Relaxed surfaces of Ru3ThC (Pm-3m)

Miller indices refer to the conventional cell with roughly a = 4.2 Å. A slab's termination, or an adsorbate's site, needn't be the most stable one. Unless it was free, the lattice is the bulk crystal's, which may come from another functional.

A (100) slab (4 C, 12 Ru and 4 Th atoms), relaxed in r2SCAN with the first 10 atoms held:
20
Lattice="4.2095 0 0 0 4.2095 0 0 0 30.3533" pbc="T T F"
Th 0 0 12.02
Ru 2.105 2.105 12.02
Ru 2.105 0 14.124
Ru 0 2.105 14.124
C 2.105 2.105 14.124
Th 0 0 16.229
Ru 2.105 2.105 16.229
Ru 2.105 0 18.334
Ru 0 2.105 18.334
C 2.105 2.105 18.334
Th 0 0 7.694
Ru 2.105 2.105 8.003
Ru 2.105 0 9.877
Ru 0 2.105 9.877
C 2.105 2.105 9.951
Ru 2.105 2.105 20.429
Th 0 0 20.498
Ru 2.105 0 22.425
Ru 0 2.105 22.425
C 2.105 2.105 22.57

A (111) slab (12 C, 36 Ru and 12 Th atoms), relaxed in r2SCAN:
60
Lattice="5.9532 0 0 0 10.3112 0 0 0 30.2022" pbc="T T F"
C 0 10.269 8.1
Th 0 3.498 8.902
Th 2.977 8.534 8.924
Ru 1.401 0.832 9.163
Ru 4.552 0.832 9.163
Ru 2.977 3.497 9.197
Ru 1.512 5.983 9.195
Ru 4.441 5.983 9.195
Ru 0 8.645 9.179
C 2.977 1.77 10.148
C 0 6.808 10.165
Ru 2.977 0.004 11.401
Ru 1.47 2.604 11.443
Ru 4.483 2.604 11.443
Ru 1.523 7.747 11.445
Ru 4.43 7.747 11.445
Th 0 0.003 11.502
Ru 0 5.096 11.463
Th 2.977 5.158 11.475
C 2.977 8.617 12.627
C 0 3.415 12.67
Ru 0 1.727 13.905
Th 2.977 1.717 13.86
Ru 1.484 4.291 13.906
Ru 4.469 4.291 13.906
Th 0 6.874 13.863
Ru 2.977 6.887 13.899
Ru 1.5 9.446 13.9
Ru 4.453 9.446 13.9
C 2.977 5.172 15.093
C 0 10.295 15.109
Ru 1.492 0.864 16.296
Ru 4.461 0.864 16.296
Th 0 3.438 16.342
Ru 2.977 3.429 16.297
Ru 1.477 6.021 16.303
Ru 4.476 6.021 16.303
Ru 0 8.58 16.303
Th 2.977 8.592 16.339
C 2.977 1.741 17.532
C 0 6.85 17.575
Ru 2.977 0.06 18.74
Th 2.977 5.153 18.7
Th 0 10.309 18.727
Ru 1.507 2.551 18.759
Ru 4.446 2.551 18.759
Ru 0 5.152 18.801
Ru 1.453 7.719 18.757
Ru 4.5 7.719 18.757
C 2.977 8.658 20.038
C 0 3.386 20.054
Ru 0 1.659 21.005
Ru 1.576 4.323 21.039
Ru 4.377 4.323 21.039
Ru 2.977 6.821 21.024
Ru 1.464 9.484 21.007
Ru 4.489 9.484 21.007
Th 2.977 1.658 21.3
Th 0 6.933 21.278
C 2.977 5.197 22.102

A (110) slab (10 C, 30 Ru and 10 Th atoms), relaxed in r2SCAN:
50
Lattice="5.9532 0 0 0 8.419 0 0 0 30.5029" pbc="T T F"
Ru 1.446 6.314 8.112
Ru 4.507 6.314 8.112
Th 0 0.01 9.205
C 2.977 2.105 9.224
Th 0 4.199 9.205
C 2.977 6.314 9.321
Ru 2.977 0.128 9.392
Ru 2.977 4.081 9.392
Ru 1.514 2.105 10.827
Ru 4.44 2.105 10.827
Ru 1.427 6.314 10.811
Ru 4.526 6.314 10.811
C 0 2.105 12.236
Ru 0 0.01 12.261
Th 2.977 -0.001 12.262
Ru 0 4.199 12.261
Th 2.977 4.21 12.262
C 0 6.314 12.292
Ru 1.484 2.105 13.763
Ru 4.47 2.105 13.763
Ru 1.485 6.314 13.793
Ru 4.468 6.314 13.793
C 2.977 2.105 15.235
Th 0 0 15.251
Ru 2.977 0 15.251
Th 0 4.21 15.251
Ru 2.977 4.21 15.251
C 2.977 6.314 15.268
Ru 1.485 2.105 16.71
Ru 4.468 2.105 16.71
Ru 1.484 6.314 16.739
Ru 4.47 6.314 16.739
Th 2.977 0.001 18.241
C 0 2.105 18.211
Ru 0 4.22 18.242
Th 2.977 4.209 18.241
Ru 0 8.409 18.242
C 0 6.314 18.267
Ru 1.427 2.105 19.692
Ru 4.526 2.105 19.692
Ru 1.514 6.314 19.676
Ru 4.44 6.314 19.676
Ru 2.977 4.338 21.111
Ru 2.977 8.291 21.111
C 2.977 2.105 21.182
Th 0 4.22 21.298
C 2.977 6.314 21.279
Th 0 8.409 21.298
Ru 1.446 2.105 22.391
Ru 4.507 2.105 22.391

A (221) slab (16 C, 48 Ru and 16 Th atoms), relaxed in r2SCAN:
80
Lattice="5.9532 0 0 0 17.8595 0 0 0 26.8454" pbc="T T F"
Th 2.977 16.705 7.934
Ru 0 16.942 8.113
C 0 0.99 8.502
Ru 1.51 5.206 8.663
Ru 4.444 5.206 8.663
Ru 1.467 14.449 8.735
Ru 4.486 14.449 8.735
C 2.977 10.021 8.804
Th 2.977 2.885 9.064
Th 0 11.965 9.147
Ru 0 2.782 9.231
Ru 2.977 11.918 9.435
C 0 4.915 9.873
C 2.977 13.917 9.916
Ru 1.499 0.46 9.997
Ru 4.454 0.46 9.997
Ru 1.515 9.58 10.005
Ru 4.438 9.58 10.005
Th 2.977 6.962 10.294
Ru 0 6.919 10.526
Th 0 15.873 10.708
Ru 2.977 15.899 10.711
C 0 8.872 11.249
Ru 1.545 4.437 11.27
Ru 4.408 4.437 11.27
C 2.977 0.002 11.369
Ru 1.463 13.394 11.412
Ru 4.49 13.394 11.412
Th 0 1.981 12.007
Ru 2.977 1.987 11.981
Ru 0 10.949 12.004
Th 2.977 10.939 12.11
Ru 1.488 8.382 12.619
Ru 4.465 8.382 12.619
C 2.977 3.982 12.675
C 0 12.879 12.79
Ru 1.488 17.363 12.789
Ru 4.465 17.363 12.789
Th 0 5.95 13.325
Ru 2.977 5.982 13.302
Ru 0 14.854 13.544
Th 2.977 14.886 13.521
Ru 1.488 3.473 14.056
Ru 4.465 3.473 14.056
C 2.977 7.957 14.056
Ru 1.489 12.454 14.226
Ru 4.464 12.454 14.226
C 0 16.855 14.17
Th 0 9.897 14.736
Th 2.977 0.996 14.838
Ru 2.977 9.887 14.842
Ru 0 0.99 14.865
Ru 1.513 7.442 15.434
Ru 4.44 7.442 15.434
C 0 2.975 15.477
C 2.977 11.964 15.596
Ru 1.432 16.399 15.576
Ru 4.521 16.399 15.576
Ru 0 4.937 16.134
Th 2.977 4.963 16.138
Ru 2.977 13.917 16.319
Th 0 13.874 16.552
Ru 1.477 2.516 16.849
Ru 4.476 2.516 16.849
Ru 1.461 11.256 16.84
Ru 4.492 11.256 16.84
C 0 6.919 16.93
C 2.977 15.921 16.972
Ru 0 8.918 17.41
Ru 2.977 0.194 17.614
Th 2.977 8.871 17.698
Th 0 0.091 17.781
C 0 10.815 18.041
Ru 1.51 6.387 18.111
Ru 4.443 6.387 18.111
Ru 1.467 15.63 18.183
Ru 4.486 15.63 18.183
C 2.977 1.987 18.344
Ru 2.977 3.894 18.732
Th 0 4.131 18.911
